Relaxed surfaces of CrVO4 (Cmcm)

Miller indices refer to the conventional cell with roughly a = 5.6 Å, b = 8.2 Å, c = 6.0 Å. A slab's termination, or an adsorbate's site, needn't be the most stable one. Unless it was free, the lattice is the bulk crystal's, which may come from another functional.

A (112) slab with NH3 added as an adsorbate (12 Cr, 3 H, 1 N, 48 O and 12 V atoms), relaxed in r2SCAN+U with the first 24 atoms held:
76
Lattice="9.9532 0 0 -1.2576 11.0186 0 0 0 21.0888" pbc="T T F"
O 0.048 1.573 5.345
O 5.028 1.572 5.348
O 3.076 3.883 5.952
O 8.05 3.883 5.954
V 4.494 2.992 6.24
V 9.469 2.992 6.239
O 3.429 6.656 6.179
O 8.406 6.655 6.178
O -0.607 9.368 6.347
O 4.37 9.369 6.348
O 0.633 4.165 6.672
O 5.61 4.165 6.678
Cr 4.893 0.175 6.758
Cr 9.87 0.175 6.758
Cr 2.105 5.413 6.792
Cr 7.083 5.413 6.793
V -0.653 7.8 7.071
V 4.323 7.8 7.072
O 2.097 10.277 7.443
O 7.073 10.279 7.441
O 0.976 7.039 7.466
O 5.951 7.04 7.466
O 4.168 1.884 7.588
O 9.147 1.884 7.588
O 0.891 0.093 8.449
O 5.871 0.102 8.452
O 3.463 7.94 8.497
O 8.434 7.945 8.493
O 2.483 5.307 8.703
O 7.474 5.31 8.697
O 6.573 2.718 8.841
O 1.595 2.706 8.852
V 1.272 10.472 8.882
V 6.242 10.485 8.87
Cr 0.003 1.63 9.291
Cr 4.972 1.647 9.288
Cr 1.845 7.171 9.294
Cr 6.834 7.156 9.285
O 3.386 0.581 9.733
O 8.355 0.571 9.738
V 2.442 3.821 9.713
V 7.429 3.822 9.707
O 1.226 9.004 9.888
O 6.192 8.996 9.888
O 4.082 3.197 10.133
O 9.056 3.18 10.131
O 0.243 6.359 10.087
O 5.231 6.359 10.09
O 0.806 1.386 11.001
O 5.818 1.436 10.985
O 1.612 4.022 11.146
O 6.593 4.047 11.134
O 2.743 7.242 11.126
O 7.691 7.26 11.121
V -0.631 6.491 11.502
V 4.367 6.496 11.504
Cr 0.071 3.105 11.821
Cr 5.058 3.13 11.813
Cr 6.578 8.891 11.792
O 3.074 10.213 11.848
Cr 1.671 8.856 11.919
O 8.052 10.125 11.936
O 9.286 4.917 12.238
V 5.466 0.325 12.313
O 4.313 4.937 12.252
V 0.477 0.288 12.356
O 0.239 7.622 12.407
O 5.227 7.657 12.43
O 0.629 10.436 12.708
O 5.593 10.407 12.653
O -0.068 1.709 13.244
O 4.911 1.719 13.23
H 3.447 8.351 13.759
N 2.435 8.462 13.807
H 2.019 7.621 14.194
H 2.214 9.243 14.417

A (112) slab with NH3 added as an adsorbate (12 Cr, 3 H, 1 N, 48 O and 12 V atoms, net moment 2 μB), relaxed in r2SCAN+U with the first 24 atoms held:
76
Lattice="9.9532 0 0 -1.2576 11.0186 0 0 0 21.0888" pbc="T T F"
O 0.048 1.573 5.345
O 5.028 1.572 5.348
O 3.076 3.883 5.952
O 8.05 3.883 5.954
V 4.494 2.992 6.24
V 9.469 2.992 6.239
O 3.429 6.656 6.179
O 8.406 6.655 6.178
O -0.607 9.368 6.347
O 4.37 9.369 6.348
O 0.633 4.165 6.672
O 5.61 4.165 6.678
Cr 4.893 0.175 6.758
Cr 9.87 0.175 6.758
Cr 2.105 5.413 6.792
Cr 7.083 5.413 6.793
V -0.653 7.8 7.071
V 4.323 7.8 7.072
O 2.097 10.277 7.443
O 7.073 10.279 7.441
O 0.976 7.039 7.466
O 5.951 7.04 7.466
O 4.168 1.884 7.588
O 9.147 1.884 7.588
O 5.871 0.08 8.447
O 0.883 0.079 8.461
O 8.436 7.94 8.498
O 3.466 7.959 8.497
O 2.531 5.347 8.676
O 7.475 5.308 8.694
O 6.589 2.705 8.843
O 1.54 2.687 8.926
V 1.272 10.465 8.888
V 6.236 10.463 8.869
Cr -0.026 1.614 9.302
Cr 4.991 1.636 9.293
Cr 6.84 7.147 9.286
Cr 1.855 7.177 9.276
V 2.506 3.822 9.622
O 3.383 0.577 9.732
O 8.33 0.555 9.745
V 7.433 3.821 9.709
O 1.234 8.996 9.908
O 6.195 8.978 9.903
O 4.148 3.175 10.133
O 9.062 3.197 10.137
O 0.27 6.324 10.1
O 5.23 6.333 10.088
O 0.724 1.36 11.026
O 5.857 1.405 10.99
O 6.603 4.057 11.139
O 2.749 7.225 11.086
O 7.706 7.241 11.122
O 1.74 3.898 11.371
V -0.618 6.477 11.505
V 4.351 6.48 11.488
Cr 5.077 3.09 11.811
Cr 6.572 8.875 11.809
O 3.098 10.143 11.78
Cr 0.051 3.083 11.87
H 2.378 4.251 12.028
Cr 1.683 8.855 11.968
O 8.036 10.123 12.016
O 4.188 4.893 12.222
V 5.452 0.279 12.293
O 9.31 4.91 12.266
V 0.489 0.272 12.388
O 0.245 7.623 12.403
O 5.233 7.61 12.419
O 0.668 10.407 12.613
O 5.572 10.361 12.685
O 4.845 1.634 13.204
O 0.024 1.698 13.313
N 2.452 8.326 13.582
H 3.426 8.508 13.816
H 2.039 7.579 14.133

A (112) slab with NH3 added as an adsorbate (12 Cr, 3 H, 1 N, 48 O and 12 V atoms), relaxed in r2SCAN+U with the first 24 atoms held:
76
Lattice="9.9532 0 0 -1.2576 11.0186 0 0 0 21.0888" pbc="T T F"
O 0.048 1.573 5.345
O 5.028 1.572 5.348
O 3.076 3.883 5.952
O 8.05 3.883 5.954
V 4.494 2.992 6.24
V 9.469 2.992 6.239
O 3.429 6.656 6.179
O 8.406 6.655 6.178
O -0.607 9.368 6.347
O 4.37 9.369 6.348
O 0.633 4.165 6.672
O 5.61 4.165 6.678
Cr 4.893 0.175 6.758
Cr 9.87 0.175 6.758
Cr 2.105 5.413 6.792
Cr 7.083 5.413 6.793
V -0.653 7.8 7.071
V 4.323 7.8 7.072
O 2.097 10.277 7.443
O 7.073 10.279 7.441
O 0.976 7.039 7.466
O 5.951 7.04 7.466
O 4.168 1.884 7.588
O 9.147 1.884 7.588
O 5.857 0.096 8.449
O 0.884 0.092 8.463
O 3.465 7.94 8.497
O 8.434 7.943 8.493
O 2.487 5.301 8.699
O 7.457 5.31 8.698
O 1.587 2.692 8.877
O 6.557 2.706 8.852
V 1.262 10.487 8.871
V 6.232 10.488 8.862
Cr -0.016 1.64 9.317
Cr 4.966 1.64 9.297
Cr 1.86 7.145 9.285
Cr 6.831 7.15 9.28
O 3.372 0.573 9.746
O 8.326 0.582 9.735
V 2.441 3.817 9.723
V 7.413 3.819 9.71
O 1.236 8.993 9.877
O 6.181 8.992 9.867
O 9.038 3.217 10.093
O 0.262 6.371 10.094
O 5.229 6.354 10.098
O 4.082 3.186 10.151
O 5.771 1.391 11.008
O 0.716 1.406 11.054
O 1.619 4.039 11.146
O 2.749 7.259 11.124
O 7.706 7.276 11.11
O 6.6 4.008 11.166
V -0.605 6.534 11.513
V 4.376 6.502 11.52
Cr 0.072 3.098 11.837
Cr 5.057 3.123 11.825
Cr 1.63 8.886 11.771
Cr 6.591 8.882 11.751
O 8.092 10.107 11.802
O 3.118 10.117 11.968
O 9.285 4.997 12.244
O 4.332 4.934 12.256
V 0.429 0.246 12.438
V 5.494 0.289 12.365
O 0.291 7.687 12.421
O 5.274 7.653 12.41
O 0.643 10.448 12.555
O 5.677 10.423 12.673
O -0.057 1.893 13.231
O 4.973 1.666 13.289
N 8.486 10.615 14.422
H 7.476 10.736 14.442
H 8.714 9.652 14.642
H 0.19 0.209 15.124

A (112) slab with NH3 added as an adsorbate (12 Cr, 3 H, 1 N, 48 O and 12 V atoms), relaxed in r2SCAN+U with the first 24 atoms held:
76
Lattice="9.9532 0 0 -1.2576 11.0186 0 0 0 21.0888" pbc="T T F"
O 0.048 1.573 5.345
O 5.028 1.572 5.348
O 3.076 3.883 5.952
O 8.05 3.883 5.954
V 4.494 2.992 6.24
V 9.469 2.992 6.239
O 3.429 6.656 6.179
O 8.406 6.655 6.178
O -0.607 9.368 6.347
O 4.37 9.369 6.348
O 0.633 4.165 6.672
O 5.61 4.165 6.678
Cr 4.893 0.175 6.758
Cr 9.87 0.175 6.758
Cr 2.105 5.413 6.792
Cr 7.083 5.413 6.793
V -0.653 7.8 7.071
V 4.323 7.8 7.072
O 2.097 10.277 7.443
O 7.073 10.279 7.441
O 0.976 7.039 7.466
O 5.951 7.04 7.466
O 4.168 1.884 7.588
O 9.147 1.884 7.588
O 5.852 0.092 8.443
O 0.865 0.096 8.508
O 3.477 7.932 8.5
O 8.42 7.948 8.481
O 2.502 5.273 8.68
O 7.44 5.324 8.689
O 6.536 2.71 8.828
V 1.254 10.48 8.867
V 6.224 10.481 8.861
O 1.571 2.671 8.966
Cr 4.962 1.628 9.293
Cr 1.875 7.13 9.266
Cr 6.8 7.158 9.264
Cr -0.058 1.647 9.392
O 3.362 0.566 9.747
O 8.296 0.586 9.746
V 2.461 3.82 9.728
V 7.374 3.837 9.685
O 1.264 8.961 9.825
O 6.143 8.987 9.851
O 9.024 3.284 10.046
O 0.234 6.382 10.026
O 4.078 3.175 10.146
O 5.237 6.314 10.091
O 5.804 1.392 10.982
O 2.759 7.177 11.086
O 7.664 7.272 11.074
O 6.596 4.009 11.156
O 1.654 4.13 11.161
O 0.457 1.552 11.297
V -0.638 6.628 11.424
V 4.376 6.452 11.517
Cr 1.701 8.868 11.709
O 8.13 9.885 11.702
Cr 5.067 3.078 11.831
Cr 0.029 3.429 11.769
Cr 6.567 8.865 11.752
O 3.224 10.063 11.836
O 9.188 5.091 12.208
V 5.516 0.266 12.321
O 4.324 4.883 12.274
O 0.294 7.701 12.334
V 0.478 0.039 12.358
O 5.222 7.62 12.412
O 0.784 10.34 12.404
O 5.706 10.452 12.613
O 4.932 1.677 13.226
N 0.754 3.263 13.696
H 1.752 3.448 13.712
O 0.059 0.537 13.836
H 0.587 2.314 14.058
H 0.309 3.945 14.302

A (112) slab (12 Cr, 48 O and 12 V atoms), relaxed in r2SCAN+U with the first 24 atoms held:
72
Lattice="9.9532 0 0 -1.2576 11.0186 0 0 0 21.0888" pbc="T T F"
O 0.048 1.573 5.345
O 5.028 1.572 5.348
O 3.076 3.883 5.952
O 8.05 3.883 5.954
V 4.494 2.992 6.24
V 9.469 2.992 6.239
O 3.429 6.656 6.179
O 8.406 6.655 6.178
O -0.607 9.368 6.347
O 4.37 9.369 6.348
O 0.633 4.165 6.672
O 5.61 4.165 6.678
Cr 4.893 0.175 6.758
Cr 9.87 0.175 6.758
Cr 2.105 5.413 6.792
Cr 7.083 5.413 6.793
V -0.653 7.8 7.071
V 4.323 7.8 7.072
O 2.097 10.277 7.443
O 7.073 10.279 7.441
O 0.976 7.039 7.466
O 5.951 7.04 7.466
O 4.168 1.884 7.588
O 9.147 1.884 7.588
O 5.851 0.093 8.446
O 0.867 0.092 8.503
O 3.474 7.933 8.499
O 8.425 7.946 8.483
O 2.497 5.273 8.687
O 7.436 5.324 8.689
O 6.526 2.714 8.823
V 1.256 10.475 8.87
V 6.226 10.483 8.863
O 1.581 2.677 8.959
Cr 4.954 1.625 9.297
Cr 1.876 7.135 9.277
Cr 6.801 7.163 9.269
Cr -0.044 1.634 9.378
O 3.359 0.565 9.749
O 8.3 0.593 9.741
V 2.463 3.821 9.736
V 7.354 3.843 9.678
O 1.264 8.965 9.836
O 6.155 8.991 9.853
O 9.028 3.281 10.029
O 0.235 6.376 10.04
O 4.074 3.179 10.143
O 5.241 6.325 10.084
O 5.794 1.402 10.984
O 6.591 4.01 11.149
O 2.758 7.191 11.088
O 7.678 7.26 11.079
O 1.645 4.107 11.183
O 0.47 1.572 11.27
V -0.631 6.618 11.443
V 4.38 6.468 11.516
Cr -0.013 3.438 11.664
Cr 1.694 8.894 11.733
O 8.145 9.897 11.686
Cr 5.064 3.078 11.848
Cr 6.589 8.876 11.757
O 3.223 10.081 11.852
O 9.225 5.052 12.232
V 5.528 0.274 12.332
O 4.335 4.9 12.254
O 0.281 7.706 12.332
V 0.478 0.068 12.363
O 5.235 7.631 12.404
O 0.784 10.343 12.457
O 5.722 10.461 12.594
O 4.973 1.697 13.235
O 0.002 0.592 13.793
